Relaxed structures from a DFT study of a regular As-As bond near the interface of Al2O3 on As-terminated GaAs(001)

They can include metastable forms and reference structures, such as a clean host or a free molecule. Learned potentials proposed many of the starting structures, and made any amorphous part.

A reaction's end (Al56As56Ga48H6O79), relaxed in r2SCAN:
245
Lattice="11.3358 0 0 0 11.3358 0 -0.0883 -0.3394 31.3893" pbc="T T T"
As 9.626 3.474 0.051
As 3.628 3.527 0.278
As 1.117 6.534 0.27
As 7.546 7.324 0.308
As 0.872 0.417 0.379
H 0.052 5.481 0.524
As 10.331 10.035 0.56
As 4.859 10.169 0.739
As 6.57 0.602 0.915
Ga 8.586 5.299 1.395
Ga 11.169 2.538 1.624
Ga 5.386 2.693 1.75
Ga 2.709 5.288 1.69
Ga 0.043 8.086 1.808
Ga 5.904 8.199 1.874
Ga 2.76 11.04 1.881
Ga 8.582 10.96 2.077
As 7.077 3.996 2.991
As 4.241 6.762 3.035
As 1.319 3.873 3.149
As 9.845 6.701 3.114
As 1.447 9.505 3.241
As 4.128 1.187 3.276
As 9.942 1.184 3.287
As 7.149 9.56 3.445
Ga 11.276 5.321 4.55
Ga 5.655 5.355 4.481
Ga 8.417 2.601 4.561
Ga 2.877 8.097 4.603
Ga 0.009 10.996 4.62
Ga 5.61 11.064 4.65
Ga 2.717 2.57 4.671
Ga 8.555 8.068 4.706
As 7.056 1.151 6.004
As 4.229 3.983 5.976
As 9.856 3.955 6.013
As 1.4 6.714 5.98
As 7.03 6.711 6.028
As 4.218 9.591 6.019
As 9.942 9.576 6.037
As 1.375 1.085 6.061
Ga 11.27 2.513 7.426
Ga 5.628 2.559 7.402
Ga 2.814 5.354 7.433
Ga 0.025 8.157 7.417
Ga 5.648 8.188 7.423
Ga 8.483 11.026 7.401
Ga 8.457 5.336 7.456
Ga 2.811 11.009 7.455
As 4.243 1.124 8.821
As 9.873 1.099 8.849
As 1.38 3.925 8.825
As 4.218 6.793 8.842
As 9.902 6.773 8.818
As 1.398 9.578 8.849
As 7.068 9.614 8.823
As 7.034 3.932 8.855
Ga 2.818 2.527 10.24
Ga 11.295 5.345 10.236
Ga 5.642 5.388 10.248
Ga 8.492 8.191 10.232
Ga 11.296 10.987 10.24
Ga 5.666 11.057 10.241
Ga 8.448 2.515 10.262
Ga 2.81 8.194 10.282
As 1.404 1.071 11.604
As 4.227 3.983 11.648
As 4.238 9.652 11.643
As 7.077 1.1 11.707
As 9.828 3.98 11.651
As 1.379 6.745 11.661
As 7.08 6.786 11.661
As 9.867 9.593 11.678
Ga 11.26 2.482 12.917
Ga 5.681 2.609 13.049
Ga 5.691 8.265 13.02
Ga 2.809 5.367 13.103
Ga 11.261 8.125 13.059
Ga 2.828 11.051 13.087
Ga 8.436 5.383 13.166
Ga 8.482 11.001 13.155
As 1.314 3.848 14.338
As 9.986 1.103 14.435
As 4.244 1.244 14.429
As 4.3 6.871 14.441
As 1.377 9.536 14.399
As 7.042 3.942 14.609
As 9.871 6.787 14.6
As 7.026 9.58 14.575
Ga 5.679 -0.122 15.85
Ga 11.193 5.109 15.828
Ga 2.705 2.546 15.865
Ga 8.62 2.492 15.922
Ga 2.864 8.274 15.856
Ga 0.092 10.997 15.851
Ga 5.51 5.378 15.964
Ga 8.514 8.256 16.098
As 1.856 6.199 16.903
As 9.584 10.152 17.141
As 3.715 10.266 17.128
As 1.797 0.654 17.321
As 3.609 4.493 17.288
As 7.23 1.059 17.385
H 6.315 2.352 17.39
As 10.161 3.622 17.42
As 7.068 6.684 17.504
H 5.175 1.905 18.076
H 3.732 2.526 18.283
H 1.413 6.425 18.33
O 4.328 1.802 18.588
Al 8.722 5.181 18.582
Al 10.017 9.846 19.431
Al 4.265 10.252 19.505
O 9.74 6.086 19.702
Al 6.39 7.372 19.732
O 10.886 8.329 19.958
O 5.048 8.693 19.997
O 8.223 4.276 20.136
O 5.409 0.18 20.192
O 2.218 7.47 20.235
O 8.395 10.121 20.16
O 2.577 10.322 20.172
O 2.654 1.982 20.396
Al 1.187 9.069 20.395
O 0.053 10.643 20.435
Al 7.246 0.066 20.485
Al 1.45 0.569 20.496
Al 4.442 1.777 20.459
O 5.499 3.27 20.479
O 5.129 6.235 20.467
O 8.213 1.56 20.627
O 0.209 1.946 20.662
O 0.344 4.617 20.652
Al 3.93 7.522 20.705
O 2.836 4.675 20.83
Al 1.541 5.894 20.814
O 7.745 7.717 20.805
Al 7.243 3.061 20.859
Al 9.877 4.732 20.947
Al 9.599 7.399 20.92
Al 1.501 3.252 21.002
Al 4.588 4.683 21.169
Al 9.948 1.634 21.34
Al 7.879 9.165 21.931
O 9.67 3.25 22.109
O 9.725 6.035 22.186
O 9.617 8.86 22.178
O 1.066 9.037 22.173
O 7.235 10.845 22.236
O 1.745 0.566 22.348
O 4.422 1.663 22.298
O 3.758 7.695 22.442
Al 10.934 10.098 22.415
O 10.12 0.367 22.539
O 1.318 6.355 22.532
O 7.005 2.903 22.64
O 1.469 3.428 22.93
O 4.832 4.523 22.884
Al 3.424 0.381 23.014
Al 2.07 7.9 23.032
O 4.135 10.214 22.994
O 6.67 8.454 23.187
Al 4.932 8.774 23.285
Al 5.419 2.589 23.438
Al 8.557 3.04 23.469
Al 1.359 1.777 23.616
Al 1.306 5.048 23.731
Al 7.518 0.197 23.845
Al 9.533 5.917 23.913
O 11.205 10.297 24.216
O 8.641 1.527 24.288
O 6 0.916 24.393
O 8.496 4.496 24.404
O 2.782 1.13 24.511
O 8.749 7.37 24.482
Al 10.057 0.381 24.571
O -0.026 1.77 24.645
Al 4.595 5.036 24.614
O 2.756 5.593 24.613
O 8.667 10.386 24.625
O 11.095 5.359 24.669
O 2.059 8.46 24.692
Al 6.729 7.633 24.85
O 4.933 3.293 24.959
O 4.919 8.209 24.959
O 6.281 5.906 25.052
Al 9.118 8.853 25.381
Al 0.78 9.491 25.426
Al 3.486 8.982 25.824
Al 7.501 4.875 25.867
Al 5.604 0.348 26.026
O 4.251 10.569 25.988
Al 2.859 0.53 26.197
O 7.56 8.491 26.289
O 10.731 8.716 26.321
Al -0.019 1.966 26.427
Al 2.73 6.015 26.402
O 1.906 10.338 26.411
O 10.306 0.49 26.531
O 4.147 5.019 26.509
Al 10.818 5.109 26.499
O 8.991 5.613 26.636
Al 4.725 3.362 26.735
O 1.715 1.86 26.833
O 6.994 0.046 26.943
O 4.458 1.498 26.861
O 10.613 3.455 26.982
O 6.551 3.807 26.976
O 1.132 5.599 26.983
O 3.163 7.666 26.986
Al 7.7 8.379 28.014
Al 11.11 8.663 28.137
Al 10.328 0.294 28.3
O 3.748 3.135 28.438
Al 8.833 5.643 28.415
O 7.412 6.713 28.507
Al 1.743 2.354 28.578
O 9.396 8.581 28.641
Al 6.943 0.122 28.66
O 11.207 1.756 28.731
Al 6.811 3.555 28.749
O 10.549 5.5 28.694
O 1.041 7.606 28.705
O 0.193 10.32 28.685
Al 4.443 1.38 28.764
Al 2.959 7.695 28.779
O 8.479 4.006 28.89
Al 1.045 5.726 28.923
O 5.142 -0.254 29
O 6.234 1.915 29.008
O 8.799 -0.008 29.135
O 2.664 0.875 29.084
Al 10.547 3.522 29.079
O 2.911 5.884 29.085
O 1.068 3.882 29.161
O 7.095 9.517 29.242
O 4.839 7.773 29.306
O 5.66 4.842 29.411
O 2.945 9.416 29.389
Al 3.902 4.476 29.641
Al 1.752 10.731 29.567
Al 4.765 9.533 29.744
Al 6.1 6.552 29.757
Al 8.786 9.704 29.984
H 6.856 0.426 30.847

A reaction's end (Al56As56Ga48H6O79), relaxed in r2SCAN:
245
Lattice="11.3358 0 0 0 11.3358 0 -0.0883 -0.3394 31.3893" pbc="T T T"
As 9.627 3.455 0.048
As 3.645 3.508 0.261
As 1.125 6.515 0.275
As 7.556 7.3 0.305
As 0.881 0.395 0.386
H 0.057 5.459 0.509
As 10.336 10.009 0.546
As 4.864 10.141 0.74
As 6.574 0.574 0.923
Ga 8.583 5.265 1.401
Ga 11.168 2.502 1.622
Ga 2.71 5.249 1.692
Ga 5.387 2.661 1.759
Ga 0.043 8.053 1.816
Ga 5.907 8.16 1.871
Ga 2.765 11.003 1.89
Ga 8.589 10.918 2.076
As 7.083 3.952 3.005
As 4.249 6.714 3.038
As 1.325 3.826 3.148
As 9.85 6.657 3.121
As 4.135 1.145 3.287
As 9.946 1.141 3.29
As 1.452 9.465 3.25
As 7.158 9.513 3.443
Ga 5.656 5.303 4.497
Ga 8.42 2.544 4.576
Ga 11.282 5.267 4.557
Ga 2.882 8.041 4.609
Ga 0.008 10.95 4.632
Ga 2.717 2.52 4.684
Ga 8.556 8.018 4.717
Ga 5.621 11.007 4.658
As 7.066 1.083 6.021
As 4.236 3.922 5.994
As 9.869 3.893 6.023
As 1.413 6.648 5.992
As 7.038 6.651 6.041
As 4.239 9.518 6.024
As 1.379 1.03 6.076
As 9.949 9.518 6.051
Ga 5.629 2.483 7.42
Ga 0.036 8.091 7.427
Ga 2.826 10.937 7.445
Ga 8.489 10.955 7.43
Ga 11.273 2.45 7.455
Ga 2.821 5.284 7.46
Ga 8.466 5.268 7.465
Ga 5.656 8.11 7.455
As 4.239 1.038 8.832
As 9.917 6.698 8.826
As 1.435 9.499 8.844
As 9.884 1.022 8.881
As 7.053 3.848 8.861
As 1.389 3.853 8.862
As 4.236 6.7 8.882
As 7.078 9.534 8.858
Ga 0.01 10.906 10.237
Ga 2.814 2.423 10.272
Ga 8.448 2.438 10.295
Ga 5.659 5.264 10.282
Ga 11.3 5.283 10.271
Ga 2.826 8.114 10.308
Ga 8.514 8.099 10.258
Ga 5.653 10.971 10.263
As 1.408 0.975 11.665
As 7.05 1.022 11.722
As 4.25 3.831 11.684
As 9.849 3.893 11.679
As 1.395 6.679 11.698
As 7.112 6.661 11.674
As 9.951 9.494 11.662
As 4.242 9.563 11.689
Ga 11.267 2.407 12.981
Ga 5.718 8.137 13.013
Ga 8.549 10.928 13.046
Ga 2.819 5.238 13.08
Ga -0.026 8.065 13.142
Ga 5.64 2.446 13.175
Ga 8.457 5.263 13.216
Ga 2.829 10.948 13.162
As 9.857 1.087 14.443
As 1.371 3.745 14.382
As 4.312 6.704 14.4
As 7.21 9.442 14.424
As 1.364 9.516 14.547
As 4.227 1.044 14.616
As 9.932 6.652 14.638
As 7.024 3.838 14.671
Ga 2.901 8.101 15.828
Ga 5.839 10.912 15.778
Ga 11.248 4.979 15.893
Ga 11.246 11.024 15.859
Ga 2.731 2.503 16.005
Ga 5.495 5.263 16.007
Ga 8.494 2.388 16.083
Ga 8.554 8.12 16.079
As 1.932 6.035 16.968
As 4.782 9.082 17.014
H 2.204 11.122 17.001
As 9.501 10.057 17.147
As 1.322 0.968 17.44
As 3.702 4.318 17.427
As 7.023 0.917 17.518
As 10.143 3.521 17.482
As 7.104 6.591 17.505
H 5.867 1.953 17.628
H 3.287 10.937 17.772
O 4.101 10.506 18.141
H 1.491 6.332 18.392
Al 8.765 5.174 18.582
Al 10.023 9.873 19.42
O 9.765 6.123 19.692
Al 6.396 7.447 19.683
Al 4.273 10.37 19.88
O 10.894 8.365 19.971
O 8.41 10.177 20.147
O 8.221 4.352 20.165
O 2.233 7.546 20.25
O 5.087 8.813 20.18
O 2.523 10.386 20.219
Al 7.282 0.178 20.325
O 5.355 0.414 20.254
O 2.717 2.026 20.279
Al 1.431 0.627 20.439
O 5.123 6.314 20.432
Al 1.168 9.118 20.424
O 0.025 10.695 20.443
O 5.486 3.332 20.451
O 8.258 1.65 20.589
Al 4.434 1.907 20.626
O 0.363 4.665 20.646
O 0.244 2.019 20.665
Al 3.939 7.586 20.737
Al 7.249 3.117 20.842
O 2.851 4.734 20.834
Al 1.545 5.956 20.79
O 7.75 7.78 20.768
Al 9.896 4.787 20.949
Al 9.588 7.443 20.909
Al 1.537 3.311 20.975
Al 4.603 4.775 21.162
Al 9.972 1.705 21.329
Al 7.871 9.265 21.86
O 9.693 3.313 22.116
O 7.227 10.951 22.149
O 9.726 6.093 22.182
O 9.599 8.925 22.166
O 1.048 9.09 22.197
O 1.763 0.662 22.306
O 4.347 1.81 22.394
Al 10.911 10.156 22.412
O 10.127 0.442 22.535
O 1.312 6.402 22.518
O 3.744 7.756 22.471
O 7.006 2.95 22.619
O 4.199 10.321 22.761
O 1.487 3.481 22.916
O 4.865 4.628 22.876
Al 3.404 0.437 23.029
Al 2.052 7.94 23.042
O 6.675 8.553 23.158
Al 4.936 8.875 23.24
Al 5.453 2.647 23.479
Al 8.562 3.106 23.458
Al 1.34 1.834 23.598
Al 1.304 5.097 23.716
Al 7.519 0.259 23.773
Al 9.526 5.979 23.906
O 11.204 10.373 24.215
O 8.628 1.591 24.271
O 6.004 0.973 24.371
O 8.477 4.562 24.395
O 2.734 1.141 24.517
O 8.743 7.432 24.471
Al 10.044 0.45 24.563
O -0.04 1.844 24.637
Al 4.598 5.114 24.608
O 2.747 5.657 24.607
O 8.656 10.452 24.589
O 11.09 5.407 24.656
O 2.061 8.543 24.686
Al 6.728 7.718 24.817
O 4.916 8.316 24.919
O 4.936 3.37 24.963
O 6.273 5.992 25.057
Al 9.112 8.923 25.36
Al 0.775 9.566 25.429
Al 3.481 9.036 25.825
Al 7.494 4.952 25.868
O 4.242 10.635 25.923
Al 5.607 0.402 26.008
Al 2.851 0.582 26.209
O 7.556 8.559 26.272
O 10.727 8.777 26.307
Al -0.024 2.021 26.422
Al 2.719 6.062 26.4
O 1.912 10.381 26.436
O 10.302 0.543 26.52
O 4.14 5.077 26.505
Al 10.814 5.154 26.486
O 8.998 5.669 26.636
Al 4.722 3.424 26.741
O 4.458 1.547 26.849
O 1.709 1.915 26.826
O 6.984 0.089 26.938
O 10.605 3.506 26.98
O 6.551 3.869 26.972
O 1.121 5.647 26.981
O 3.167 7.712 26.977
Al 7.696 8.42 27.995
Al 11.109 8.702 28.127
Al 10.327 0.337 28.29
O 3.748 3.18 28.429
Al 8.836 5.691 28.419
O 7.405 6.754 28.488
Al 1.734 2.392 28.575
O 9.393 8.615 28.624
Al 6.94 0.163 28.656
O 11.205 1.797 28.721
Al 6.813 3.598 28.745
O 10.547 5.54 28.716
O 1.041 7.648 28.702
O 0.188 10.36 28.676
Al 4.443 1.425 28.763
Al 2.963 7.732 28.774
O 8.48 4.051 28.891
Al 1.041 5.766 28.932
O 5.138 -0.214 28.998
O 6.236 1.956 28.999
O 8.798 0.027 29.123
O 2.659 0.909 29.062
Al 10.542 3.565 29.086
O 2.91 5.921 29.082
O 1.066 3.92 29.158
O 7.094 9.552 29.233
O 4.843 7.807 29.294
O 5.655 4.878 29.404
O 2.952 9.453 29.377
Al 3.9 4.51 29.646
Al 1.753 10.763 29.556
Al 6.102 6.585 29.747
Al 4.771 9.566 29.74
Al 8.79 9.74 29.969
H 6.86 0.407 30.855

A reaction's end (Al56As56Ga48H6O79), relaxed in HSE06:
245
Lattice="11.3358 0 0 0 11.3358 0 -0.0883 -0.3394 31.3893" pbc="T T T"
As 9.623 3.474 0.026
As 3.619 3.519 0.267
As 1.102 6.511 0.253
As 7.56 7.351 0.294
As 0.864 0.414 0.374
H 0.041 5.461 0.533
As 10.341 10.046 0.553
As 4.863 10.174 0.739
As 6.564 0.596 0.908
Ga 8.593 5.31 1.37
Ga 11.172 2.552 1.607
Ga 5.389 2.698 1.736
Ga 2.714 5.291 1.675
Ga 0.045 8.085 1.784
Ga 5.908 8.198 1.865
Ga 2.759 11.043 1.873
Ga 8.583 10.962 2.068
As 7.083 4.003 2.97
As 4.243 6.764 3.023
As 1.324 3.877 3.136
As 9.846 6.704 3.097
As 1.445 9.504 3.226
As 4.131 1.191 3.262
As 9.947 1.191 3.271
As 7.148 9.564 3.436
Ga 8.418 2.606 4.546
Ga 11.277 5.324 4.537
Ga 5.659 5.355 4.469
Ga 2.879 8.1 4.593
Ga 0.009 10.998 4.606
Ga 5.61 11.068 4.639
Ga 2.718 2.571 4.662
Ga 8.557 8.069 4.696
As 7.058 1.155 5.993
As 4.232 3.986 5.967
As 9.857 3.958 6.003
As 1.4 6.716 5.97
As 7.031 6.712 6.018
As 4.219 9.594 6.01
As 9.942 9.581 6.028
As 1.376 1.085 6.053
Ga 11.27 2.516 7.419
Ga 5.63 2.562 7.395
Ga 2.816 5.357 7.426
Ga 0.028 8.161 7.41
Ga 5.65 8.191 7.417
Ga 2.812 11.011 7.45
Ga 8.484 11.031 7.393
Ga 8.458 5.339 7.45
As 4.244 1.127 8.817
As 9.874 1.102 8.846
As 1.382 3.927 8.82
As 4.219 6.796 8.838
As 9.905 6.777 8.813
As 1.399 9.581 8.846
As 7.069 9.618 8.818
As 7.036 3.934 8.853
Ga 2.819 2.531 10.239
Ga 11.298 5.348 10.235
Ga 5.644 5.391 10.246
Ga 8.495 8.196 10.229
Ga 11.296 10.991 10.239
Ga 5.667 11.06 10.24
Ga 8.45 2.518 10.263
Ga 2.811 8.196 10.282
As 1.405 1.075 11.605
As 4.228 3.987 11.649
As 4.237 9.656 11.644
As 7.079 1.101 11.71
As 9.829 3.986 11.654
As 1.381 6.748 11.664
As 7.084 6.79 11.66
As 9.868 9.598 11.68
Ga 11.26 2.486 12.921
Ga 5.696 8.27 13.018
Ga 5.683 2.612 13.051
Ga 2.813 5.371 13.11
Ga 11.261 8.129 13.062
Ga 2.826 11.055 13.092
Ga 8.438 5.388 13.171
Ga 8.484 11.004 13.164
As 1.315 3.853 14.345
As 9.989 1.107 14.446
As 4.244 1.246 14.433
As 4.308 6.875 14.443
As 1.376 9.54 14.406
As 7.047 3.943 14.614
As 9.871 6.795 14.61
As 7.029 9.581 14.584
Ga 11.193 5.117 15.835
Ga 5.683 -0.117 15.854
Ga 2.707 2.548 15.868
Ga 8.623 2.498 15.934
Ga 2.87 8.276 15.853
Ga 0.089 10.995 15.865
Ga 5.518 5.38 15.964
Ga 8.517 8.263 16.113
As 1.875 6.197 16.894
As 3.706 10.28 17.128
As 9.555 10.186 17.152
As 1.811 0.649 17.328
As 3.612 4.498 17.279
As 7.219 1.073 17.394
H 6.301 2.364 17.375
As 10.171 3.624 17.432
As 7.074 6.677 17.514
H 5.164 1.898 18.089
H 3.722 2.515 18.293
H 1.459 6.45 18.321
O 4.325 1.806 18.604
Al 8.728 5.177 18.593
Al 10.005 9.847 19.44
Al 4.253 10.249 19.506
O 9.739 6.083 19.719
Al 6.379 7.368 19.739
O 10.872 8.332 19.959
O 5.03 8.684 19.988
O 8.227 4.27 20.144
O 5.401 0.173 20.2
O 8.383 10.119 20.168
O 2.564 10.309 20.175
O 2.204 7.457 20.251
O 2.651 1.973 20.41
Al 1.172 9.063 20.406
O 0.047 10.638 20.449
Al 7.24 0.066 20.494
Al 1.447 0.561 20.511
Al 4.439 1.773 20.471
O 5.501 3.265 20.494
O 5.117 6.232 20.478
O 8.213 1.555 20.635
O 0.208 1.939 20.675
O 0.344 4.611 20.669
Al 3.919 7.519 20.709
O 2.835 4.664 20.847
Al 1.542 5.881 20.841
O 7.734 7.717 20.81
Al 7.247 3.057 20.866
Al 9.588 7.398 20.929
Al 1.497 3.242 21.02
Al 9.875 4.732 20.959
Al 4.586 4.677 21.18
Al 9.946 1.63 21.352
Al 7.872 9.165 21.931
O 9.664 3.246 22.113
O 9.721 6.033 22.198
O 9.608 8.858 22.177
O 1.053 9.027 22.18
O 7.233 10.843 22.242
O 4.423 1.661 22.306
O 1.747 0.563 22.359
O 3.754 7.702 22.445
Al 10.924 10.093 22.416
O 10.12 0.364 22.547
O 7.006 2.9 22.643
O 1.32 6.349 22.551
O 1.461 3.423 22.945
O 4.832 4.512 22.893
Al 3.425 0.382 23.023
Al 2.068 7.899 23.034
O 4.127 10.213 23.004
O 6.665 8.457 23.192
Al 4.928 8.777 23.292
Al 5.42 2.593 23.439
Al 8.554 3.038 23.472
Al 1.358 1.771 23.624
Al 1.303 5.043 23.747
Al 7.522 0.198 23.847
Al 9.53 5.912 23.926
O 11.197 10.288 24.217
O 8.645 1.526 24.289
O 6.005 0.913 24.395
O 8.487 4.493 24.404
O 2.782 1.132 24.514
O 8.75 7.369 24.486
Al 10.057 0.377 24.574
Al 4.595 5.029 24.621
O 2.757 5.582 24.62
O 8.668 10.388 24.629
O -0.023 1.759 24.656
O 11.09 5.351 24.681
O 2.057 8.457 24.691
Al 6.728 7.637 24.852
O 4.947 3.291 24.964
O 4.92 8.218 24.963
O 6.277 5.91 25.053
Al 9.121 8.854 25.377
Al 0.778 9.488 25.422
Al 3.48 8.988 25.822
Al 7.493 4.876 25.865
Al 5.601 0.35 26.024
O 4.249 10.574 25.989
Al 2.862 0.525 26.196
O 7.567 8.491 26.288
O 10.733 8.717 26.32
Al -0.015 1.955 26.437
Al 2.734 6.012 26.404
O 1.914 10.329 26.399
O 10.307 0.486 26.537
O 4.147 5.013 26.505
Al 10.818 5.103 26.517
O 8.986 5.599 26.63
Al 4.731 3.36 26.737
O 1.718 1.848 26.836
O 6.986 0.047 26.942
O 4.458 1.498 26.859
O 10.62 3.445 26.993
O 6.548 3.814 26.979
O 1.137 5.595 26.98
O 3.165 7.666 26.982
Al 7.711 8.38 28.011
Al 11.114 8.663 28.133
Al 10.332 0.29 28.303
O 3.759 3.135 28.432
Al 8.829 5.633 28.405
O 7.418 6.716 28.502
Al 1.748 2.347 28.576
O 9.403 8.582 28.639
Al 6.943 0.117 28.655
O 11.218 1.748 28.727
Al 6.802 3.559 28.75
O 10.551 5.493 28.662
O 1.042 7.604 28.7
O 0.197 10.317 28.683
Al 4.45 1.38 28.758
Al 2.959 7.696 28.772
O 8.466 4.011 28.895
Al 1.05 5.724 28.912
O 5.145 -0.255 29.003
O 6.233 1.916 29.004
O 8.8 -0.01 29.131
O 2.671 0.875 29.085
Al 10.563 3.517 29.064
O 1.076 3.878 29.149
O 2.913 5.886 29.078
O 7.104 9.519 29.23
O 4.837 7.778 29.306
O 5.659 4.85 29.417
O 2.943 9.415 29.389
Al 3.902 4.477 29.635
Al 1.754 10.733 29.565
Al 4.758 9.534 29.744
Al 6.103 6.561 29.751
Al 8.789 9.704 29.977
H 6.849 0.427 30.843

A reaction's end (Al56As56Ga48H6O79), relaxed in HSE06:
245
Lattice="11.3358 0 0 0 11.3358 0 -0.0883 -0.3394 31.3893" pbc="T T T"
As 9.626 3.46 0.022
As 3.635 3.502 0.25
As 1.108 6.495 0.255
As 7.571 7.33 0.291
As 0.873 0.394 0.38
H 0.044 5.442 0.513
As 10.346 10.024 0.54
As 4.869 10.15 0.74
As 6.57 0.572 0.917
Ga 8.592 5.281 1.377
Ga 11.171 2.52 1.605
Ga 5.391 2.671 1.744
Ga 2.714 5.257 1.675
Ga 0.046 8.057 1.792
Ga 5.912 8.163 1.862
Ga 2.765 11.01 1.881
Ga 8.591 10.925 2.068
As 7.089 3.963 2.984
As 4.251 6.72 3.024
As 1.33 3.835 3.135
As 9.852 6.665 3.105
As 1.451 9.468 3.235
As 4.139 1.153 3.272
As 9.953 1.152 3.274
As 7.159 9.521 3.434
Ga 5.661 5.308 4.484
Ga 11.284 5.276 4.545
Ga 8.423 2.554 4.562
Ga 2.885 8.048 4.598
Ga 0.011 10.957 4.617
Ga 5.622 11.016 4.646
Ga 2.72 2.527 4.674
Ga 8.56 8.025 4.707
As 7.069 1.093 6.01
As 4.24 3.93 5.984
As 9.872 3.901 6.013
As 1.416 6.656 5.982
As 7.041 6.658 6.031
As 4.241 9.527 6.015
As 9.951 9.528 6.042
As 1.381 1.036 6.066
Ga 5.634 2.492 7.413
Ga 11.275 2.459 7.448
Ga 0.04 8.101 7.419
Ga 5.66 8.119 7.448
Ga 2.829 10.945 7.439
Ga 8.492 10.965 7.423
Ga 2.825 5.292 7.454
Ga 8.469 5.277 7.459
As 4.243 1.046 8.826
As 9.922 6.707 8.82
As 1.437 9.508 8.841
As 9.887 1.032 8.877
As 1.393 3.861 8.857
As 7.057 3.857 8.857
As 4.239 6.71 8.878
As 7.081 9.543 8.853
Ga 0.012 10.916 10.238
Ga 2.818 2.431 10.268
Ga 8.451 2.448 10.295
Ga 5.663 5.275 10.28
Ga 11.305 5.292 10.269
Ga 2.829 8.124 10.307
Ga 8.52 8.108 10.255
Ga 5.657 10.981 10.262
As 1.411 0.985 11.666
As 7.054 1.03 11.725
As 4.256 3.837 11.681
As 9.851 3.906 11.682
As 1.398 6.689 11.7
As 7.121 6.67 11.674
As 9.953 9.503 11.665
As 4.243 9.575 11.691
Ga 11.269 2.417 12.984
Ga 5.726 8.151 13.01
Ga 2.826 5.245 13.078
Ga -0.024 8.075 13.147
Ga 8.553 10.937 13.055
Ga 5.645 2.455 13.178
Ga 8.46 5.274 13.223
Ga 2.831 10.96 13.168
As 1.373 3.761 14.384
As 4.327 6.708 14.389
As 7.208 9.454 14.437
As 9.863 1.095 14.454
As 4.228 1.061 14.623
As 9.931 6.668 14.649
As 1.368 9.525 14.554
As 7.032 3.843 14.679
Ga 2.913 8.099 15.81
Ga 5.835 10.926 15.793
Ga 11.248 4.993 15.899
Ga 11.253 11.031 15.877
Ga 2.728 2.52 16.008
Ga 5.502 5.275 16.008
Ga 8.501 2.393 16.098
Ga 8.553 8.137 16.097
H 2.245 -0.182 16.959
As 1.949 6.045 16.953
As 4.792 9.075 17.011
As 9.476 10.097 17.158
As 1.346 0.969 17.445
As 3.701 4.339 17.422
As 7.021 0.928 17.536
As 10.159 3.525 17.493
As 7.108 6.592 17.519
H 5.871 1.97 17.648
H 3.289 10.9 17.801
O 4.073 10.433 18.169
H 1.537 6.386 18.37
Al 8.771 5.17 18.592
Al 10.013 9.869 19.429
O 9.762 6.118 19.712
Al 6.385 7.434 19.699
Al 4.26 10.349 19.908
O 10.882 8.363 19.975
O 8.224 4.342 20.171
O 5.069 8.788 20.191
O 8.397 10.167 20.152
O 2.508 10.373 20.238
Al 7.279 0.174 20.324
O 5.342 0.398 20.254
O 2.713 2.017 20.295
O 2.219 7.525 20.273
Al 1.153 9.108 20.441
Al 1.428 0.616 20.458
O 5.485 3.316 20.46
O 5.113 6.297 20.451
O 0.018 10.685 20.459
O 8.259 1.641 20.597
Al 4.43 1.893 20.634
O 0.242 2.008 20.677
O 0.361 4.656 20.663
Al 7.253 3.108 20.846
Al 1.543 5.938 20.825
Al 3.927 7.565 20.753
O 7.739 7.774 20.779
O 2.846 4.719 20.855
Al 9.577 7.439 20.922
Al 1.531 3.298 20.994
Al 9.891 4.784 20.962
Al 4.599 4.755 21.172
Al 9.969 1.698 21.341
Al 7.864 9.263 21.86
O 9.687 3.306 22.12
O 7.225 10.948 22.149
O 9.722 6.087 22.196
O 9.589 8.92 22.167
O 1.032 9.074 22.209
O 1.763 0.657 22.318
O 4.348 1.8 22.4
Al 10.9 10.149 22.416
O 10.126 0.436 22.544
O 1.309 6.391 22.543
O 3.737 7.751 22.484
O 7.005 2.943 22.62
O 4.19 10.315 22.748
O 1.477 3.472 22.933
O 4.862 4.599 22.885
Al 3.405 0.432 23.035
Al 2.046 7.932 23.05
O 6.668 8.555 23.163
Al 4.93 8.876 23.244
Al 5.45 2.654 23.475
Al 8.557 3.1 23.46
Al 1.337 1.824 23.608
Al 1.297 5.086 23.738
Al 7.52 0.259 23.771
Al 9.522 5.969 23.922
O 11.194 10.362 24.218
O 8.629 1.587 24.271
O 6.006 0.967 24.369
O 8.465 4.555 24.394
O 2.734 1.135 24.519
O 8.742 7.428 24.476
Al 10.041 0.443 24.566
O -0.038 1.83 24.649
Al 4.596 5.1 24.616
O 2.748 5.641 24.614
O 8.653 10.451 24.591
O 11.083 5.395 24.675
O 2.057 8.539 24.689
Al 6.724 7.719 24.819
O 4.915 8.326 24.923
O 4.951 3.363 24.97
O 6.266 5.993 25.054
Al 9.112 8.921 25.355
Al 0.772 9.562 25.429
Al 3.474 9.039 25.825
Al 7.482 4.95 25.863
O 4.237 10.638 25.919
Al 5.603 0.402 26.004
Al 2.852 0.575 26.208
O 7.56 8.557 26.27
O 10.725 8.776 26.307
Al -0.024 2.007 26.433
Al 2.724 6.056 26.403
O 1.918 10.37 26.429
O 10.3 0.535 26.526
O 4.141 5.068 26.5
Al 10.811 5.147 26.512
O 8.986 5.652 26.627
Al 4.728 3.418 26.744
O 4.455 1.543 26.847
O 1.71 1.902 26.828
O 6.973 0.087 26.936
O 10.608 3.493 26.993
O 6.546 3.873 26.976
O 1.129 5.638 26.977
O 3.17 7.708 26.973
Al 7.705 8.42 27.991
Al 11.109 8.699 28.124
Al 10.328 0.328 28.292
O 3.759 3.177 28.424
Al 8.827 5.68 28.406
O 7.409 6.756 28.482
Al 6.937 0.156 28.649
Al 1.735 2.382 28.573
O 9.397 8.614 28.623
O 11.214 1.785 28.717
Al 6.804 3.6 28.746
O 10.547 5.535 28.669
O 1.042 7.643 28.695
O 0.19 10.354 28.675
Al 4.448 1.423 28.757
Al 2.962 7.73 28.768
O 8.466 4.056 28.896
Al 1.045 5.761 28.919
O 5.139 -0.216 29.001
O 6.234 1.955 28.994
O 8.797 0.023 29.119
O 2.664 0.907 29.062
Al 10.554 3.557 29.066
O 1.07 3.914 29.146
O 2.911 5.921 29.076
O 7.1 9.552 29.221
O 4.838 7.81 29.296
O 5.654 4.884 29.411
O 2.948 9.45 29.378
Al 3.9 4.509 29.639
Al 1.753 10.763 29.553
Al 6.105 6.593 29.743
Al 4.763 9.566 29.741
Al 8.788 9.737 29.964
H 6.853 0.406 30.849
